Relaxed structures from a DFT study of these cases:
- tetrakis(tert-butoxo)hafnium adsorbed on a full inhibitor layer of (dimethylamino)trimethylsilane (bound by SiMe3(NMe2) → SiC5H14N* + ½ H2; 1.9 per nm²) on bare Ru(0001)
- the reaction Hf(OtBu)4 → C16H35HfO4* + H* (by C-H scission; Hf(OtBu)4 = tetrakis(tert-butoxo)hafnium) at a full inhibitor layer of (dimethylamino)trimethylsilane (bound by SiMe3(NMe2) → SiC5H14N* + ½ H2; 1.9 per nm²) on bare Ru(0001)
- the reaction [C5H14NSi]* + Hf(OtBu)4 → OtBu* + [C5H14NSi]Hf(OtBu)3* (Hf(OtBu)4 = tetrakis(tert-butoxo)hafnium) at a full inhibitor layer of (dimethylamino)trimethylsilane (bound by SiMe3(NMe2) → SiC5H14N* + ½ H2; 1.9 per nm²) on bare Ru(0001)
- the reaction Hf(OtBu)4 → Hf(OtBu)3* + OtBu* (Hf(OtBu)4 = tetrakis(tert-butoxo)hafnium) at a full inhibitor layer of (dimethylamino)trimethylsilane (bound by SiMe3(NMe2) → SiC5H14N* + ½ H2; 1.9 per nm²) on bare Ru(0001)
- tetrakis(tert-butoxo)hafnium adsorbed on a full inhibitor layer of (dimethylamino)trimethylsilane (bound by SiMe3(NMe2) → SiC5H14N* + ½ H2; 1.9 per nm²), less one molecule per cell, on bare Ru(0001)
- the reaction Hf(OtBu)4 → C16H35HfO4* + H* (by C-H scission; Hf(OtBu)4 = tetrakis(tert-butoxo)hafnium) at a full inhibitor layer of (dimethylamino)trimethylsilane (bound by SiMe3(NMe2) → SiC5H14N* + ½ H2; 1.9 per nm²), less one molecule per cell, on bare Ru(0001)
- the reaction Hf(OtBu)4 → Hf(OtBu)3* + OtBu* (Hf(OtBu)4 = tetrakis(tert-butoxo)hafnium) at a full inhibitor layer of (dimethylamino)trimethylsilane (bound by SiMe3(NMe2) → SiC5H14N* + ½ H2; 1.9 per nm²), less one molecule per cell, on bare Ru(0001)
- the reaction [C5H14NSi]* + Hf(OtBu)4 → OtBu* + [C5H14NSi]Hf(OtBu)3* (Hf(OtBu)4 = tetrakis(tert-butoxo)hafnium) at a full inhibitor layer of (dimethylamino)trimethylsilane (bound by SiMe3(NMe2) → SiC5H14N* + ½ H2; 1.9 per nm²), less one molecule per cell, on bare Ru(0001)

They can include metastable forms and reference structures, such as a clean host or a free molecule. Learned potentials proposed many of the starting structures, and made any amorphous part.

A slab (C31H78HfN3O4Ru100Si3), relaxed in r2SCAN+rVV10 with the first 50 atoms held:
220
Lattice="13.485 0 0 -6.7425 11.6784 0 0 0 32.5" pbc="T T F"
Ru 0 1.557 6
Ru 2.697 1.557 6
Ru 5.394 1.557 6
Ru 8.091 1.557 6
Ru 10.788 1.557 6
Ru -1.349 3.893 6
Ru 1.348 3.893 6
Ru 4.045 3.893 6
Ru 6.742 3.893 6
Ru 9.439 3.893 6
Ru -2.697 6.229 6
Ru 0 6.229 6
Ru 2.697 6.229 6
Ru 5.394 6.229 6
Ru 8.091 6.229 6
Ru -4.046 8.564 6
Ru -1.349 8.564 6
Ru 1.348 8.564 6
Ru 4.045 8.564 6
Ru 6.742 8.564 6
Ru -5.394 10.9 6
Ru -2.697 10.9 6
Ru 0 10.9 6
Ru 2.697 10.9 6
Ru 5.394 10.9 6
Ru 1.348 0.779 8.126
Ru 4.045 0.779 8.126
Ru 6.742 0.779 8.126
Ru 9.439 0.779 8.126
Ru 12.136 0.779 8.126
Ru 0 3.114 8.126
Ru 2.697 3.114 8.126
Ru 5.394 3.114 8.126
Ru 8.091 3.114 8.126
Ru 10.788 3.114 8.126
Ru -1.349 5.45 8.126
Ru 1.348 5.45 8.126
Ru 4.045 5.45 8.126
Ru 6.742 5.45 8.126
Ru 9.439 5.45 8.126
Ru -2.697 7.786 8.126
Ru 0 7.786 8.126
Ru 2.697 7.786 8.126
Ru 5.394 7.786 8.126
Ru 8.091 7.786 8.126
Ru -4.046 10.121 8.126
Ru -1.349 10.121 8.126
Ru 1.348 10.121 8.126
Ru 4.045 10.121 8.126
Ru 6.742 10.121 8.126
Ru 4.053 3.901 10.246
Ru 0.002 6.219 10.246
Ru 4.035 8.567 10.244
Ru 0.004 1.567 10.251
Ru 2.692 1.561 10.252
Ru 5.397 1.563 10.252
Ru 8.09 1.561 10.252
Ru 10.785 1.553 10.251
Ru -1.337 3.89 10.256
Ru 1.343 3.888 10.261
Ru 6.74 3.903 10.256
Ru 9.443 3.892 10.251
Ru -2.694 6.223 10.253
Ru 2.696 6.228 10.252
Ru 5.401 6.224 10.261
Ru 8.08 6.229 10.252
Ru -4.057 8.555 10.255
Ru -1.344 8.564 10.252
Ru 1.347 8.573 10.262
Ru 6.741 8.56 10.252
Ru -5.396 10.914 10.255
Ru -2.684 10.894 10.255
Ru 0.008 10.89 10.252
Ru 2.689 10.892 10.256
Ru 5.388 10.9 10.253
Ru 1.342 0.743 12.342
Ru 4.062 0.795 12.279
Ru 6.736 0.819 12.279
Ru 9.462 0.794 12.292
Ru 12.105 0.753 12.278
Ru 2.729 3.126 12.313
Ru 5.406 3.091 12.285
Ru 8.099 3.086 12.292
Ru 10.764 3.123 12.291
Ru 9.48 5.434 12.278
Ru -1.373 5.452 12.284
Ru 1.375 5.469 12.284
Ru 4.014 5.463 12.284
Ru -2.688 7.764 12.281
Ru 0.001 7.753 12.313
Ru 2.706 7.754 12.282
Ru 5.369 7.801 12.31
Ru 8.127 7.795 12.344
Ru -4.045 10.121 12.28
Ru -1.374 10.145 12.344
Ru 4.063 10.138 12.285
Ru 6.721 10.125 12.282
Ru -0.015 3.106 12.39
Ru 6.759 5.439 12.39
Ru 1.351 10.14 12.391
H 2.992 3.639 14.307
H 0.324 7.274 14.312
H 4.801 7.769 14.326
C 1.278 0.357 14.462
C 8.494 7.923 14.464
C -1.666 10.395 14.465
H 9.174 0.372 14.679
N -0.087 3.038 14.674
H 11.278 3.076 14.678
H 7.876 3.546 14.677
N 6.854 5.404 14.675
N 1.337 10.235 14.675
H 7.414 0.571 14.841
H 11.988 1.452 14.834
H 5.502 3.798 14.829
H 0.961 4.872 14.845
H -0.805 5.011 14.829
H 8.931 4.97 14.834
H 4.741 5.397 14.842
H -4.026 7.479 14.753
H 2.401 8.409 14.84
H -4.982 8.969 14.808
H -2.576 9.878 14.809
H 3.405 9.868 14.826
H -6.329 11.421 14.755
H -4.56 11.509 14.806
H -1.763 11.451 14.758
C -1.385 2.5 15.134
C 7.967 4.545 15.135
H -1.242 7.343 15.15
C 1.523 11.627 15.138
H 3.708 2.25 15.155
C 2.862 2.942 15.167
C 0.034 4.41 15.198
C 5.604 4.826 15.197
C -0.221 7.731 15.171
C 5.466 8.002 15.188
H 5.64 9.08 15.179
C 2.465 9.442 15.195
Si 1.261 1.995 15.3
Si 7.089 7.09 15.308
Si -0.241 9.591 15.304
H 2.975 3.605 16.034
H 0.291 7.298 16.039
H 4.839 7.762 16.056
H 11.999 2.57 16.226
H 7.956 4.421 16.226
H 1.638 11.677 16.229
H 0.015 4.422 16.298
H 5.6 4.803 16.297
H 2.488 9.45 16.295
H 5.997 2.427 16.575
H -2.244 5.267 16.576
H 4.341 11.002 16.575
H 5.495 0.823 17.12
H -3.369 6.515 17.12
H 5.983 11.356 17.12
C 1 1.87 17.17
C 7.339 6.923 17.176
C -0.219 9.881 17.173
C 5.532 1.878 17.395
C -2.478 5.949 17.394
C 5.048 10.867 17.394
H 0.005 1.537 17.464
H 4.506 2.234 17.515
H 8.125 6.225 17.465
H -1.651 6.653 17.508
H 5.246 9.799 17.512
H -0.017 10.912 17.466
H 1.722 1.152 17.574
H 7.606 7.906 17.578
H -1.2 9.609 17.577
H 1.187 2.829 17.662
H 6.417 6.608 17.675
H 0.523 9.246 17.666
H 6.687 4.194 18.347
O 10.815 1.118 18.42
O 7.691 1.765 18.421
H -1.059 3.789 18.353
O 9.82 4.15 18.434
H 2.472 10.704 18.352
C 6.327 2.088 18.678
C -2.695 5.164 18.683
C 4.474 11.453 18.679
Hf 9.44 2.343 19.045
C 6.252 3.551 19.115
C -1.394 4.491 19.119
C 3.245 10.658 19.121
H 5.22 3.865 19.286
H -0.602 5.225 19.287
H 3.492 9.61 19.303
H 5.926 0.127 19.489
H 13.117 0.408 19.484
H 9.302 6.502 19.492
C 5.824 1.171 19.789
C -3.227 6.069 19.789
C 5.522 11.476 19.786
H 4.774 1.368 20.014
H 6.812 3.702 20.044
H -2.528 6.881 20.002
H 5.878 10.468 20.011
H 2.832 11.075 20.046
H -1.544 3.934 20.05
H 11.837 0.226 20.696
H 6.411 1.329 20.697
H 10.107 5.491 20.704
O 9.441 2.333 20.955
C 9.436 2.335 22.37
H 8.497 4.279 22.447
H 9.963 0.243 22.502
H 8.219 0.552 22.454
H 11.588 2.175 22.465
H 7.36 2.922 22.491
H 10.983 3.839 22.502
C 9.172 0.911 22.848
C 8.331 3.275 22.841
C 10.799 2.822 22.852
H 9.136 0.868 23.938
H 10.849 2.816 23.942
H 8.307 3.329 23.931

A slab (C31H78HfN3O4Ru100Si3), relaxed in r2SCAN+rVV10 with the first 50 atoms held:
220
Lattice="13.485 0 0 -6.7425 11.6784 0 0 0 32.5" pbc="T T F"
Ru 0 1.557 6
Ru 2.697 1.557 6
Ru 5.394 1.557 6
Ru 8.091 1.557 6
Ru 10.788 1.557 6
Ru -1.349 3.893 6
Ru 1.348 3.893 6
Ru 4.045 3.893 6
Ru 6.742 3.893 6
Ru 9.439 3.893 6
Ru -2.697 6.229 6
Ru 0 6.229 6
Ru 2.697 6.229 6
Ru 5.394 6.229 6
Ru 8.091 6.229 6
Ru -4.046 8.564 6
Ru -1.349 8.564 6
Ru 1.348 8.564 6
Ru 4.045 8.564 6
Ru 6.742 8.564 6
Ru -5.394 10.9 6
Ru -2.697 10.9 6
Ru 0 10.9 6
Ru 2.697 10.9 6
Ru 5.394 10.9 6
Ru 1.348 0.779 8.126
Ru 4.045 0.779 8.126
Ru 6.742 0.779 8.126
Ru 9.439 0.779 8.126
Ru 12.136 0.779 8.126
Ru 0 3.114 8.126
Ru 2.697 3.114 8.126
Ru 5.394 3.114 8.126
Ru 8.091 3.114 8.126
Ru 10.788 3.114 8.126
Ru -1.349 5.45 8.126
Ru 1.348 5.45 8.126
Ru 4.045 5.45 8.126
Ru 6.742 5.45 8.126
Ru 9.439 5.45 8.126
Ru -2.697 7.786 8.126
Ru 0 7.786 8.126
Ru 2.697 7.786 8.126
Ru 5.394 7.786 8.126
Ru 8.091 7.786 8.126
Ru -4.046 10.121 8.126
Ru -1.349 10.121 8.126
Ru 1.348 10.121 8.126
Ru 4.045 10.121 8.126
Ru 6.742 10.121 8.126
Ru 5.395 1.57 10.245
Ru 8.097 1.562 10.246
Ru 0.004 6.224 10.246
Ru 5.398 6.232 10.238
Ru -4.053 8.579 10.209
Ru -1.342 8.553 10.233
Ru 4.039 8.567 10.243
Ru -5.396 10.909 10.233
Ru -2.699 10.886 10.239
Ru 0.014 10.888 10.247
Ru 5.384 10.905 10.246
Ru 0.003 1.568 10.253
Ru 2.688 1.561 10.254
Ru 10.788 1.557 10.252
Ru -1.34 3.891 10.259
Ru 1.341 3.891 10.268
Ru 4.048 3.896 10.253
Ru 6.741 3.899 10.254
Ru 9.436 3.893 10.264
Ru -2.701 6.224 10.262
Ru 2.69 6.225 10.257
Ru 8.091 6.244 10.265
Ru 1.349 8.572 10.263
Ru 6.755 8.553 10.267
Ru 2.687 10.892 10.255
Ru 1.356 0.728 12.338
Ru 12.114 0.742 12.277
Ru 4.048 0.753 12.279
Ru 6.717 0.799 12.298
Ru 9.463 0.799 12.289
Ru 2.71 3.125 12.319
Ru 5.394 3.114 12.273
Ru 8.109 3.093 12.293
Ru 10.758 3.123 12.292
Ru 9.467 5.4 12.318
Ru -1.349 5.467 12.292
Ru 1.345 5.485 12.295
Ru 4.027 5.461 12.282
Ru -2.664 7.784 12.309
Ru 0.004 7.759 12.29
Ru 2.699 7.772 12.288
Ru 5.377 7.817 12.291
Ru -4.048 10.118 12.333
Ru 4.084 10.109 12.29
Ru 6.704 10.119 12.287
Ru -1.307 10.17 12.323
Ru -0.021 3.105 12.399
Ru 6.701 5.424 12.384
Ru 1.382 10.102 12.408
Ru 8.078 7.766 12.503
C -4.023 8.665 13.758
H -3.065 8.002 14.049
C -1.159 11.464 14.057
H 6.317 0.676 14.179
H 3.138 3.575 14.262
H 4.646 0.206 14.485
C 1.359 0.404 14.463
H 4.363 5.317 14.59
N 6.48 5.455 14.588
Si 7.796 6.747 14.625
H 11.248 2.857 14.738
N -0.119 2.999 14.692
H 5.003 6.969 14.733
N 1.405 10.211 14.736
H 8.487 0.637 14.797
H 12.095 1.293 14.761
H 9.732 5.069 14.814
H -4.21 9.079 14.757
H 3.205 11.309 14.754
H -6.214 11.433 14.772
H -4.461 11.576 14.786
H 5.953 3.441 14.904
H 7.696 3.757 14.899
H -1.004 4.91 14.881
H -0.881 7.92 14.94
H 0.762 4.905 14.999
C 5.169 5.931 15.032
H 1.559 8.11 15.008
H 3.099 8.98 14.961
C 12.127 2.325 15.134
C 2.856 3.042 15.199
C 6.729 4.157 15.213
C 2.192 11.387 15.166
Si 1.292 2.031 15.311
C -0.141 4.356 15.276
C 2.065 9.023 15.322
Si -0.314 10.354 15.301
H 3.703 2.394 15.446
C 9.26 5.847 15.43
H -3.444 6.569 15.683
H 6.438 8.592 15.676
C -0.987 8.669 15.73
H 2.819 3.843 15.946
C 7.213 7.904 16.016
H -2.055 8.765 15.951
H 5.075 5.855 16.126
H 12.058 2.307 16.231
H 6.704 4.245 16.31
H 2.258 11.433 16.261
H -0.232 4.304 16.369
H 8.927 5.374 16.359
H 8.048 8.506 16.382
H 2.079 9.083 16.422
H -0.495 8.306 16.638
H 4.496 11.356 16.718
H 6.75 0.641 16.841
H 8.316 2.758 16.92
H 6.829 7.333 16.869
C -0.309 11.279 16.943
H 6.187 10.893 16.953
H 4.915 9.676 17.092
C 1.098 1.837 17.17
H 9.962 3.29 17.286
C 5.165 10.719 17.295
H -1.329 11.284 17.341
H 0.259 1.212 17.474
H 2.013 1.359 17.539
H 9.47 1.624 17.642
C 9.135 2.664 17.635
H 0.995 2.789 17.698
H 0.328 10.804 17.696
H 0.639 5.587 18.023
H -1.059 6.052 18.219
H 7.543 4.817 18.452
C -0.101 5.96 18.734
H 2.864 11.122 18.7
H 9.252 5.155 18.776
C 5.025 11.032 18.78
H 6.649 2.416 18.885
O 11.909 0.757 18.951
C 8.71 3.081 19.041
C 8.388 4.57 19.1
H 0.213 6.953 19.066
H 3.497 9.542 19.197
C 3.642 10.621 19.282
H 7.097 10.695 19.258
O -0.709 3.758 19.445
H 6.08 9.256 19.438
H 7.773 1.187 19.489
C 7.524 2.25 19.518
C 6.119 10.338 19.584
O 9.796 2.839 19.922
H 1.822 4.342 19.851
C -0.229 5.01 19.921
Hf 11.639 2.303 20.077
H 8.137 4.858 20.122
H 3.522 10.905 20.332
H 7.27 2.518 20.545
H -2.204 5.706 20.468
C 1.13 4.779 20.574
H 6.005 10.555 20.648
C -1.226 5.567 20.936
H 1.556 5.715 20.943
H -0.894 6.527 21.336
H 1.028 4.087 21.414
H -1.337 4.873 21.774
O 11.954 1.901 21.926
H 9.605 1.38 23.027
H 4.593 11.237 22.988
C 11.729 1.658 23.304
H 6.295 11.62 23.296
H 10.077 3.047 23.376
C 12.01 0.184 23.575
C 10.277 2.002 23.62
H 0.232 2.314 23.836
H -0.991 3.595 23.884
C -0.801 2.542 24.101
H 5.128 11.624 24.632
H 10.058 1.842 24.678
H -0.929 2.383 25.174

A slab (C15H42N3Ru100Si3), relaxed in r2SCAN+rVV10 with the first 50 atoms held:
163
Lattice="13.485 0 0 -6.7425 11.6784 0 0 0 25" pbc="T T F"
Ru 0 1.557 6
Ru 2.697 1.557 6
Ru 5.394 1.557 6
Ru 8.091 1.557 6
Ru 10.788 1.557 6
Ru -1.349 3.893 6
Ru 1.348 3.893 6
Ru 4.045 3.893 6
Ru 6.742 3.893 6
Ru 9.439 3.893 6
Ru -2.697 6.229 6
Ru 0 6.229 6
Ru 2.697 6.229 6
Ru 5.394 6.229 6
Ru 8.091 6.229 6
Ru -4.046 8.564 6
Ru -1.349 8.564 6
Ru 1.348 8.564 6
Ru 4.045 8.564 6
Ru 6.742 8.564 6
Ru -5.394 10.9 6
Ru -2.697 10.9 6
Ru 0 10.9 6
Ru 2.697 10.9 6
Ru 5.394 10.9 6
Ru 1.348 0.779 8.126
Ru 4.045 0.779 8.126
Ru 6.742 0.779 8.126
Ru 9.439 0.779 8.126
Ru 12.136 0.779 8.126
Ru 0 3.114 8.126
Ru 2.697 3.114 8.126
Ru 5.394 3.114 8.126
Ru 8.091 3.114 8.126
Ru 10.788 3.114 8.126
Ru -1.349 5.45 8.126
Ru 1.348 5.45 8.126
Ru 4.045 5.45 8.126
Ru 6.742 5.45 8.126
Ru 9.439 5.45 8.126
Ru -2.697 7.786 8.126
Ru 0 7.786 8.126
Ru 2.697 7.786 8.126
Ru 5.394 7.786 8.126
Ru 8.091 7.786 8.126
Ru -4.046 10.121 8.126
Ru -1.349 10.121 8.126
Ru 1.348 10.121 8.126
Ru 4.045 10.121 8.126
Ru 6.742 10.121 8.126
Ru 5.404 1.565 10.244
Ru 1.351 3.886 10.242
Ru 4.048 3.897 10.245
Ru 9.44 3.884 10.245
Ru -2.688 6.222 10.248
Ru 8.074 6.224 10.249
Ru -4.053 8.572 10.237
Ru -1.34 8.565 10.248
Ru 4.041 8.565 10.242
Ru 6.731 8.565 10.236
Ru -5.375 10.899 10.208
Ru -2.688 10.891 10.235
Ru 0.014 1.551 10.265
Ru 2.68 1.553 10.269
Ru 8.089 1.558 10.252
Ru 10.791 1.56 10.265
Ru -1.34 3.893 10.253
Ru 6.742 3.906 10.256
Ru 0.001 6.229 10.253
Ru 2.698 6.232 10.261
Ru 5.4 6.223 10.263
Ru 1.347 8.571 10.265
Ru 0.007 10.888 10.257
Ru 2.692 10.892 10.258
Ru 5.393 10.908 10.262
Ru 4.062 0.805 12.287
Ru 6.729 0.819 12.272
Ru 9.467 0.8 12.293
Ru 12.085 0.783 12.311
Ru 2.736 3.115 12.297
Ru 5.372 3.089 12.289
Ru 8.101 3.088 12.29
Ru 10.769 3.107 12.291
Ru -1.34 5.465 12.275
Ru 1.364 5.472 12.289
Ru 4.035 5.454 12.29
Ru 9.47 5.459 12.295
Ru 8.119 7.724 12.326
Ru -2.711 7.8 12.291
Ru 0.007 7.768 12.307
Ru 2.722 7.769 12.292
Ru 5.374 7.803 12.286
Ru -4.049 10.123 12.333
Ru -1.38 10.145 12.344
Ru 4.072 10.115 12.29
Ru 6.732 10.1 12.312
Ru -0.008 3.166 12.399
Ru 6.708 5.439 12.409
Ru 1.361 10.139 12.4
Ru 1.341 0.806 12.506
C -5.31 10.837 13.761
C 9.182 6.922 14.05
H 7.116 10.347 14.05
H 9.578 5.835 14.166
H 0.175 7.393 14.53
H -3.46 7.514 14.476
C -1.607 10.478 14.454
H 9.285 0.409 14.617
Si 0.676 1.604 14.645
N 0.09 3.353 14.607
H 0.844 5.329 14.643
N 6.742 5.401 14.746
N 1.402 10.297 14.701
H -1.727 11.543 14.708
H 7.532 0.653 14.817
H 6.571 3.3 14.805
H 8.24 3.891 14.829
H 2.083 4.059 14.752
H -2.52 9.975 14.808
H -4.874 10.799 14.766
H 11.504 3.01 14.881
H -1.483 4.711 14.939
H 4.747 4.741 14.917
H 2.44 8.46 14.925
H 3.471 9.897 14.873
H 11.827 0.621 14.952
H 4.937 6.5 14.952
H 6.124 8.571 15.033
C 8.376 0.019 15.108
C 1.075 4.336 15.066
C -1.197 3.689 15.225
C 7.228 4.08 15.205
C 2.519 9.501 15.249
C 5.374 5.56 15.291
Si 7.827 6.742 15.321
C -0.193 7.887 15.447
Si -0.198 9.752 15.381
C 12.745 0.716 15.545
H 2.973 2.112 15.574
H -1.21 7.52 15.613
C 6.824 8.235 15.802
H 6.312 11.381 15.813
C 2.067 1.625 15.939
H 7.516 9.06 15.996
H 8.528 0.095 16.194
H 2.338 0.599 16.202
H 1.054 4.428 16.161
H -1.125 3.639 16.322
H 7.232 4.016 16.3
H 0.438 7.524 16.264
H 2.536 9.546 16.348
H 5.38 5.527 16.391
H 12.495 1.243 16.472
H 6.278 8.037 16.728
H 9.337 5.35 16.772
H 1.743 2.123 16.859
C 8.649 6.185 16.92
C -0.249 10.318 17.179
H 9.232 7.024 17.312
H -0.391 11.396 17.272
H 7.931 5.901 17.695
H -1.11 9.838 17.655
H 0.636 10.037 17.757

A slab (C15H42N3Ru100Si3), relaxed in r2SCAN+rVV10 with the first 50 atoms held:
163
Lattice="13.485 0 0 -6.7425 11.6784 0 0 0 25" pbc="T T F"
Ru 0 1.557 6
Ru 2.697 1.557 6
Ru 5.394 1.557 6
Ru 8.091 1.557 6
Ru 10.788 1.557 6
Ru -1.349 3.893 6
Ru 1.348 3.893 6
Ru 4.045 3.893 6
Ru 6.742 3.893 6
Ru 9.439 3.893 6
Ru -2.697 6.229 6
Ru 0 6.229 6
Ru 2.697 6.229 6
Ru 5.394 6.229 6
Ru 8.091 6.229 6
Ru -4.046 8.564 6
Ru -1.349 8.564 6
Ru 1.348 8.564 6
Ru 4.045 8.564 6
Ru 6.742 8.564 6
Ru -5.394 10.9 6
Ru -2.697 10.9 6
Ru 0 10.9 6
Ru 2.697 10.9 6
Ru 5.394 10.9 6
Ru 1.348 0.779 8.126
Ru 4.045 0.779 8.126
Ru 6.742 0.779 8.126
Ru 9.439 0.779 8.126
Ru 12.136 0.779 8.126
Ru 0 3.114 8.126
Ru 2.697 3.114 8.126
Ru 5.394 3.114 8.126
Ru 8.091 3.114 8.126
Ru 10.788 3.114 8.126
Ru -1.349 5.45 8.126
Ru 1.348 5.45 8.126
Ru 4.045 5.45 8.126
Ru 6.742 5.45 8.126
Ru 9.439 5.45 8.126
Ru -2.697 7.786 8.126
Ru 0 7.786 8.126
Ru 2.697 7.786 8.126
Ru 5.394 7.786 8.126
Ru 8.091 7.786 8.126
Ru -4.046 10.121 8.126
Ru -1.349 10.121 8.126
Ru 1.348 10.121 8.126
Ru 4.045 10.121 8.126
Ru 6.742 10.121 8.126
Ru 0.002 1.557 10.248
Ru 8.096 1.557 10.231
Ru -1.351 3.895 10.247
Ru 4.044 3.888 10.245
Ru 4.042 8.562 10.243
Ru 6.734 8.571 10.239
Ru -5.394 10.917 10.229
Ru -2.702 10.891 10.25
Ru 2.688 1.562 10.253
Ru 5.415 1.559 10.255
Ru 10.787 1.557 10.253
Ru 1.349 3.893 10.251
Ru 6.743 3.901 10.251
Ru 9.441 3.89 10.254
Ru -2.69 6.224 10.254
Ru -0.002 6.226 10.256
Ru 2.694 6.223 10.252
Ru 5.403 6.232 10.259
Ru 8.075 6.231 10.255
Ru -4.056 8.567 10.256
Ru -1.345 8.556 10.26
Ru 1.348 8.565 10.256
Ru 0.018 10.897 10.257
Ru 2.687 10.899 10.261
Ru 5.391 10.902 10.266
Ru 6.717 0.749 12.344
Ru 4.067 0.814 12.282
Ru 9.449 0.8 12.296
Ru 12.086 0.779 12.302
Ru -0.003 3.123 12.318
Ru 2.699 3.119 12.297
Ru 5.367 3.116 12.28
Ru 8.098 3.082 12.285
Ru 10.772 3.106 12.294
Ru -1.325 5.438 12.299
Ru 1.354 5.449 12.3
Ru 4.022 5.441 12.292
Ru 9.456 5.46 12.309
Ru 0.004 7.742 12.302
Ru 8.125 7.736 12.328
Ru -2.69 7.787 12.301
Ru 2.725 7.75 12.282
Ru 5.374 7.807 12.29
Ru -4.07 10.142 12.321
Ru -1.35 10.132 12.298
Ru 4.061 10.111 12.288
Ru 6.751 10.138 12.321
Ru 1.352 0.774 12.364
Ru 6.701 5.428 12.4
Ru 1.388 10.082 12.402
C 9.084 6.933 14.096
C -5.334 11.132 14.059
C -0.966 11.596 14.095
H 9.493 5.857 14.208
H -4.442 10.424 14.247
H -1.423 10.532 14.177
H 7.237 10.481 14.263
H -0.392 2.936 14.352
H 4.972 0.535 14.531
H -3.581 7.533 14.541
H 11.847 0.816 14.701
H 6.697 3.238 14.724
N 6.679 5.345 14.704
H 1.255 7.786 14.694
N 1.351 9.899 14.72
H 8.307 3.975 14.823
H 5.806 8.405 14.793
H -0.328 8.585 14.778
H 8.946 1.387 14.932
H 4.758 4.499 14.903
H 4.772 6.267 14.9
H 3.238 8.981 14.905
H 3.283 10.75 14.935
H 3.19 2.212 14.983
C 0.708 8.63 15.132
C 7.268 4.07 15.157
C 5.304 5.382 15.252
Si 7.654 6.758 15.286
C 2.723 9.876 15.271
Si 0.412 11.327 15.325
C -0.013 2.847 15.416
H 0.961 3.329 15.46
C 6.493 8.175 15.616
Si 1.455 0.504 15.652
C 12.225 0.843 15.751
C 8.345 1.01 15.766
N 0.031 1.481 15.84
H 7.085 9.072 15.799
C 2.942 1.611 15.863
H -0.74 3.427 15.999
H 3.813 1.007 16.129
H 5.522 11.49 16.11
H 7.779 1.845 16.18
H 0.714 8.517 16.224
H 11.475 1.393 16.334
H 7.234 3.99 16.252
H 5.318 5.372 16.352
H 2.709 9.846 16.372
H 5.913 7.969 16.521
H 9.015 0.657 16.555
H 2.747 2.281 16.707
H 9.137 5.556 16.924
H -1.163 10.1 16.86
C 8.367 6.329 16.974
H -4.517 10.214 16.987
C -0.381 10.856 16.968
C -5.246 11.017 17.129
H 5.897 0.072 17.396
H 8.832 7.229 17.388
H 7.275 10.557 17.351
H 7.602 6.007 17.686
H 0.345 10.492 17.7
H -4.946 11.585 18.015
